Relaxed structures: Pm-3m TiIr3(110) on F-43m GaSb(110)

4 cells of TiIr3(110) on 3 of GaSb(110), with [001] along [1-1-2]; the film is strained by −2.6% and −2.6% in the plane and +1.6% along its normal. The learned potential PET-MAD placed the film on the substrate, for up to three pairs of terminations. DFT then relaxed up to 6 Å on each side of the interface, with the rest of the substrate held and the rest of the film rigid, and the same atoms of each slab alone.

The interface (33 Ga, 60 Ir, 33 Sb and 20 Ti atoms), relaxed in r2SCAN+rVV10:
146
Lattice="4.3202 6.1097 0 -8.6404 6.1097 0 0 0 50.4" pbc="T T F"
Sb -2.166 1.736 7.174
Sb -6.486 7.846 7.174
Sb -2.166 7.846 7.174
Ga -0.007 0.458 7.954
Ga -4.328 6.568 7.954
Ga -0.007 6.568 7.954
Ga -2.155 3.026 9.512
Ga -6.476 9.136 9.512
Ga -2.156 9.136 9.512
Sb -4.317 4.568 9.64
Sb 0.003 4.568 9.64
Sb -4.317 10.677 9.64
Sb -2.157 1.552 11.747
Sb -6.477 7.662 11.747
Sb -2.157 7.662 11.747
Ga 0.003 0.015 11.783
Ga -4.317 6.124 11.783
Ga 0.003 6.124 11.783
Ga -2.16 3.055 13.928
Ga 2.16 3.055 13.928
Sb -4.32 4.582 13.928
Sb 0 4.582 13.928
Ga -2.16 9.165 13.928
Sb -4.32 10.692 13.928
Ga 0 0 16.088
Sb -2.16 1.527 16.088
Ga -4.32 6.11 16.088
Ga 0 6.11 16.088
Sb -6.48 7.637 16.088
Sb -2.16 7.637 16.088
Ga -2.16 3.055 18.249
Ga 2.16 3.055 18.249
Sb -4.32 4.582 18.249
Sb 0 4.582 18.249
Ga -2.16 9.165 18.249
Sb -4.32 10.692 18.249
Ga 0 0 20.409
Sb -2.16 1.527 20.409
Ga -4.32 6.11 20.409
Ga 0 6.11 20.409
Sb -6.48 7.637 20.409
Sb -2.16 7.637 20.409
Ga -2.16 3.055 22.569
Ga 2.16 3.055 22.569
Sb -4.32 4.582 22.569
Sb 0 4.582 22.569
Ga -2.16 9.165 22.569
Sb -4.32 10.692 22.569
Ga -0.023 0.099 24.606
Sb -6.448 7.579 24.633
Ga 0.066 6.162 24.723
Sb -2.193 7.51 24.69
Sb -2.136 1.651 24.81
Ga -4.348 5.95 24.858
Ga 2.106 3.179 26.58
Sb -4.297 10.617 26.56
Ga -2.245 8.972 26.855
Ga -1.998 3.203 27.032
Sb 0.114 4.851 27.021
Sb -4.409 4.435 27.148
Sb -6.677 7.741 28.673
Ga -3.986 11.673 28.871
Sb -2.998 8.126 29.407
Sb -1.276 2.165 29.454
Ga -5.278 5.136 29.624
Ga 1.056 5.172 29.615
Ir 1.13 2.87 30.848
Ir 3.227 5.893 30.862
Ir -5.294 7.472 30.867
Ir -3.195 10.452 30.88
Ir -1.056 4.427 30.984
Ir -3.145 5.885 30.959
Ir 1.048 7.442 30.995
Ir -1.01 8.94 30.996
Ir -7.503 6.667 32.225
Ir -5.363 9.742 32.248
Ti -1.028 2.087 32.315
Ir -3.218 3.638 32.31
Ti 1.117 5.144 32.335
Ti -5.38 5.16 32.299
Ti -3.189 8.188 32.341
Ir -1.031 6.664 32.352
Ir -5.368 7.443 33.65
Ir 1.124 2.851 33.659
Ir -1.04 4.379 33.691
Ir -3.209 5.9 33.689
Ir 3.289 5.912 33.666
Ir 1.121 7.442 33.693
Ir -1.032 8.977 33.698
Ir -3.212 10.5 33.676
Ir 1.128 5.141 35.045
Ti -7.519 6.68 35.021
Ti -5.361 9.727 35.02
Ir -1.028 2.086 35.051
Ti -3.199 3.62 35.074
Ir -5.372 5.16 35.054
Ti -1.044 6.676 35.062
Ir -3.209 8.207 35.053
Ir 1.121 2.858 36.422
Ir -1.039 4.384 36.423
Ir -3.2 5.913 36.422
Ir 3.281 5.913 36.422
Ir -5.359 7.439 36.423
Ir 1.121 7.439 36.423
Ir -1.04 8.968 36.422
Ir -3.199 10.494 36.423
Ti -1.04 2.094 37.802
Ir -3.2 3.622 37.802
Ti -5.36 5.148 37.802
Ti 1.12 5.148 37.802
Ir -7.52 6.677 37.802
Ir -1.04 6.677 37.802
Ti -3.2 8.203 37.802
Ir -5.36 9.732 37.802
Ir 1.117 2.86 39.171
Ir -1.036 4.381 39.172
Ir -3.203 5.915 39.171
Ir 3.277 5.915 39.171
Ir -5.356 7.436 39.172
Ir 1.125 7.436 39.172
Ir -1.043 8.97 39.171
Ir -3.196 10.491 39.172
Ti -3.202 3.622 40.546
Ti -7.522 6.677 40.546
Ti -1.042 6.677 40.546
Ti -5.362 9.732 40.546
Ir -1.038 2.093 40.578
Ir -5.359 5.148 40.578
Ir 1.122 5.148 40.578
Ir -3.199 8.203 40.578
Ir 1.128 2.851 41.961
Ir -1.048 4.389 41.961
Ir -3.192 5.905 41.961
Ir 3.289 5.905 41.961
Ir -5.369 7.444 41.961
Ir 1.112 7.444 41.961
Ir -1.032 8.96 41.961
Ir -3.208 10.499 41.961
Ti -1.042 2.094 43.148
Ti -5.362 5.149 43.148
Ti 1.118 5.149 43.148
Ti -3.202 8.204 43.148
Ir -3.2 3.621 43.228
Ir -7.52 6.676 43.228
Ir -1.039 6.676 43.228
Ir -5.36 9.73 43.228

The strained slab of Pm-3m TiIr3(110) alone (60 Ir and 20 Ti atoms), relaxed in r2SCAN+rVV10:
80
Lattice="4.3202 6.1097 0 -8.6404 6.1097 0 0 0 25.6" pbc="T T F"
Ir 1.094 2.864 6.686
Ir -1.004 4.348 6.686
Ir -3.226 5.919 6.686
Ir 3.255 5.919 6.686
Ir -5.325 7.403 6.686
Ir 1.156 7.403 6.686
Ir -1.066 8.974 6.686
Ir -3.165 10.458 6.686
Ti -1.035 2.079 7.992
Ir -3.195 3.606 7.983
Ti -5.356 5.134 7.992
Ti 1.125 5.134 7.992
Ir -7.516 6.661 7.983
Ir -1.035 6.661 7.983
Ti -3.195 8.189 7.992
Ir -5.356 9.716 7.983
Ir 1.128 2.841 9.341
Ir -1.038 4.372 9.341
Ir -3.192 5.895 9.341
Ir 3.288 5.895 9.341
Ir -5.358 7.427 9.341
Ir 1.122 7.427 9.341
Ir -1.032 8.95 9.341
Ir -3.198 10.482 9.341
Ir -1.035 2.079 10.731
Ir -5.356 5.134 10.731
Ir 1.125 5.134 10.731
Ir -3.195 8.189 10.731
Ti -3.195 3.606 10.757
Ti -7.515 6.661 10.757
Ti -1.035 6.661 10.757
Ti -5.355 9.716 10.757
Ir 1.125 2.843 12.096
Ir -1.035 4.369 12.097
Ir -3.196 5.898 12.096
Ir 3.285 5.898 12.096
Ir -5.355 7.424 12.097
Ir 1.125 7.424 12.097
Ir -1.035 8.953 12.096
Ir -3.195 10.479 12.097
Ti -1.036 2.079 13.476
Ir -3.195 3.607 13.476
Ti -5.356 5.134 13.476
Ti 1.125 5.134 13.476
Ir -7.516 6.662 13.476
Ir -1.035 6.662 13.476
Ti -3.196 8.189 13.476
Ir -5.356 9.717 13.476
Ir 1.122 2.845 14.845
Ir -1.031 4.367 14.846
Ir -3.199 5.9 14.845
Ir 3.282 5.9 14.845
Ir -5.351 7.422 14.846
Ir 1.129 7.422 14.846
Ir -1.039 8.955 14.845
Ir -3.191 10.477 14.846
Ti -3.198 3.607 16.221
Ti -7.518 6.662 16.221
Ti -1.038 6.662 16.221
Ti -5.358 9.717 16.221
Ir -1.034 2.078 16.252
Ir -5.354 5.133 16.252
Ir 1.126 5.133 16.252
Ir -3.194 8.188 16.252
Ir 1.133 2.836 17.636
Ir -1.044 4.374 17.635
Ir -3.188 5.891 17.636
Ir 3.293 5.891 17.636
Ir -5.364 7.429 17.635
Ir 1.116 7.429 17.635
Ir -1.027 8.946 17.636
Ir -3.204 10.484 17.635
Ti -1.038 2.079 18.823
Ti -5.358 5.134 18.823
Ti 1.122 5.134 18.823
Ti -3.198 8.189 18.823
Ir -3.195 3.606 18.902
Ir -7.516 6.661 18.902
Ir -1.035 6.661 18.902
Ir -5.356 9.716 18.902

The interface (33 Ga, 60 Ir, 33 Sb and 20 Ti atoms), relaxed in r2SCAN+rVV10:
146
Lattice="4.3202 6.1097 0 -8.6404 6.1097 0 0 0 50.4" pbc="T T F"
Sb -2.166 1.736 7.146
Sb -6.486 7.846 7.146
Sb -2.166 7.846 7.146
Ga -0.007 0.458 7.926
Ga -4.328 6.568 7.926
Ga -0.007 6.568 7.926
Ga -2.155 3.026 9.484
Ga -6.476 9.136 9.484
Ga -2.156 9.136 9.484
Sb -4.317 4.568 9.612
Sb 0.003 4.568 9.612
Sb -4.317 10.677 9.612
Sb -2.157 1.552 11.719
Sb -6.477 7.662 11.719
Sb -2.157 7.662 11.719
Ga 0.003 0.015 11.755
Ga -4.317 6.124 11.755
Ga 0.003 6.124 11.755
Ga -2.16 3.055 13.901
Ga 2.16 3.055 13.901
Sb -4.32 4.582 13.901
Sb 0 4.582 13.901
Ga -2.16 9.165 13.901
Sb -4.32 10.692 13.901
Ga 0 0 16.061
Sb -2.16 1.527 16.061
Ga -4.32 6.11 16.061
Ga 0 6.11 16.061
Sb -6.48 7.637 16.061
Sb -2.16 7.637 16.061
Ga -2.16 3.055 18.221
Ga 2.16 3.055 18.221
Sb -4.32 4.582 18.221
Sb 0 4.582 18.221
Ga -2.16 9.165 18.221
Sb -4.32 10.692 18.221
Ga 0 0 20.381
Sb -2.16 1.527 20.381
Ga -4.32 6.11 20.381
Ga 0 6.11 20.381
Sb -6.48 7.637 20.381
Sb -2.16 7.637 20.381
Ga -2.16 3.055 22.541
Ga 2.16 3.055 22.541
Sb -4.32 4.582 22.541
Sb 0 4.582 22.541
Ga -2.16 9.165 22.541
Sb -4.32 10.692 22.541
Ga -4.325 6.203 24.594
Sb 2.115 7.495 24.621
Ga -8.598 6.143 24.673
Sb -6.464 7.715 24.736
Sb -2.156 7.656 24.688
Ga -0.063 5.969 24.846
Sb -4.31 4.492 26.551
Ga -2.265 9.342 26.719
Ga -2.215 2.86 26.755
Ga -6.293 9.255 26.906
Sb -4.312 11.023 26.979
Sb -0.032 4.374 27.107
Sb -2.195 7.58 28.664
Ga -3.577 5.351 28.847
Sb 1.537 7.94 29.263
Sb -5.509 8.252 29.346
Ga 4.047 6.094 29.494
Ga -0.893 5.06 29.62
Ir -2.854 4.034 30.814
Ir -0.584 7.232 30.786
Ir -7.144 7.077 30.935
Ir -4.936 10.209 30.973
Ti -0.597 2.491 31.125
Ti 1.581 5.604 31.102
Ti -4.977 5.616 31.193
Ti -2.818 8.677 31.157
Ir -0.625 4.841 32.238
Ir 1.559 3.292 32.309
Ir -2.746 6.345 32.322
Ir 1.517 7.908 32.339
Ir -0.617 9.426 32.338
Ir 3.696 6.353 32.391
Ir -4.955 7.891 32.383
Ir -2.808 10.947 32.351
Ir -0.628 2.573 33.697
Ir -4.942 5.598 33.73
Ir 1.506 5.589 33.697
Ir -2.782 8.646 33.733
Ti -2.781 4.084 33.765
Ti -7.112 7.134 33.787
Ti -0.629 7.12 33.752
Ti -4.956 10.181 33.799
Ir 1.53 3.308 35.105
Ir -0.637 4.843 35.093
Ir -2.785 6.363 35.108
Ir 3.687 6.366 35.103
Ir -4.95 7.891 35.105
Ir 1.53 7.894 35.085
Ir -0.62 9.415 35.101
Ir -2.791 10.947 35.114
Ti -0.627 2.544 36.489
Ir -2.787 4.072 36.489
Ti -4.948 5.599 36.489
Ti 1.533 5.599 36.489
Ir -7.108 7.127 36.489
Ir -0.627 7.127 36.489
Ti -2.788 8.654 36.489
Ir -4.947 10.182 36.489
Ir 1.533 3.307 37.869
Ir -0.627 4.836 37.868
Ir -2.787 6.362 37.869
Ir 3.693 6.362 37.869
Ir -4.948 7.891 37.868
Ir 1.533 7.891 37.868
Ir -0.627 9.417 37.869
Ir -2.787 10.945 37.868
Ir -0.626 2.544 39.231
Ti -2.789 4.073 39.24
Ir -4.947 5.599 39.231
Ir 1.534 5.599 39.231
Ti -7.109 7.128 39.24
Ti -0.628 7.128 39.24
Ir -2.787 8.654 39.231
Ti -4.949 10.182 39.24
Ir 1.532 3.308 40.612
Ir -0.627 4.833 40.61
Ir -2.789 6.363 40.612
Ir 3.692 6.363 40.612
Ir -4.947 7.888 40.61
Ir 1.534 7.888 40.61
Ir -0.628 9.418 40.612
Ir -2.787 10.943 40.61
Ti -0.626 2.547 41.979
Ir -2.786 4.072 42.006
Ti -4.946 5.602 41.979
Ti 1.534 5.602 41.979
Ir -7.106 7.127 42.006
Ir -0.626 7.127 42.006
Ti -2.786 8.657 41.979
Ir -4.946 10.182 42.006
Ir 1.511 3.325 43.265
Ir -0.601 4.816 43.265
Ir -2.809 6.38 43.265
Ir 3.671 6.38 43.265
Ir -4.921 7.871 43.265
Ir 1.56 7.871 43.265
Ir -0.649 9.435 43.265
Ir -2.761 10.926 43.265

The strained slab of Pm-3m TiIr3(110) alone (60 Ir and 20 Ti atoms), relaxed in r2SCAN+rVV10:
80
Lattice="4.3202 6.1097 0 -8.6404 6.1097 0 0 0 25.6" pbc="T T F"
Ir -2.813 4.069 6.706
Ir -7.134 7.124 6.706
Ir -0.653 7.124 6.706
Ir -4.973 10.179 6.706
Ti -0.653 2.542 6.768
Ti -4.973 5.597 6.768
Ti 1.507 5.597 6.768
Ti -2.813 8.652 6.768
Ir 1.521 3.296 7.942
Ir -0.667 4.843 7.941
Ir -2.799 6.351 7.942
Ir 3.681 6.351 7.942
Ir -4.987 7.898 7.941
Ir 1.493 7.898 7.941
Ir -0.639 9.405 7.942
Ir -2.827 10.953 7.941
Ir -0.653 2.542 9.327
Ir -4.973 5.597 9.327
Ir 1.507 5.597 9.327
Ir -2.813 8.652 9.327
Ti -2.813 4.069 9.417
Ti -7.133 7.124 9.417
Ti -0.653 7.124 9.417
Ti -4.973 10.179 9.417
Ir 1.507 3.306 10.748
Ir -0.653 4.833 10.748
Ir -2.813 6.361 10.748
Ir 3.667 6.361 10.748
Ir -4.973 7.888 10.748
Ir 1.508 7.888 10.748
Ir -0.653 9.415 10.748
Ir -2.813 10.942 10.748
Ti -0.653 2.541 12.126
Ir -2.813 4.07 12.126
Ti -4.973 5.596 12.126
Ti 1.507 5.596 12.126
Ir -7.133 7.125 12.126
Ir -0.653 7.125 12.126
Ti -2.813 8.651 12.126
Ir -4.973 10.179 12.126
Ir 1.508 3.304 13.506
Ir -0.653 4.833 13.505
Ir -2.812 6.359 13.506
Ir 3.668 6.359 13.506
Ir -4.973 7.888 13.505
Ir 1.507 7.888 13.505
Ir -0.652 9.414 13.506
Ir -2.813 10.943 13.505
Ir -0.652 2.541 14.868
Ti -2.814 4.07 14.877
Ir -4.972 5.596 14.868
Ir 1.508 5.596 14.868
Ti -7.134 7.125 14.877
Ti -0.654 7.125 14.877
Ir -2.812 8.651 14.868
Ti -4.974 10.18 14.877
Ir 1.506 3.306 16.249
Ir -0.652 4.831 16.247
Ir -2.814 6.361 16.249
Ir 3.666 6.361 16.249
Ir -4.972 7.886 16.247
Ir 1.508 7.886 16.247
Ir -0.654 9.415 16.249
Ir -2.812 10.941 16.247
Ti -0.651 2.545 17.616
Ir -2.812 4.069 17.643
Ti -4.971 5.6 17.616
Ti 1.509 5.6 17.616
Ir -7.132 7.124 17.643
Ir -0.651 7.124 17.643
Ti -2.811 8.655 17.616
Ir -4.972 10.179 17.643
Ir 1.486 3.322 18.902
Ir -0.626 4.813 18.902
Ir -2.835 6.377 18.902
Ir 3.646 6.377 18.902
Ir -4.946 7.868 18.902
Ir 1.534 7.868 18.902
Ir -0.675 9.432 18.902
Ir -2.786 10.923 18.902
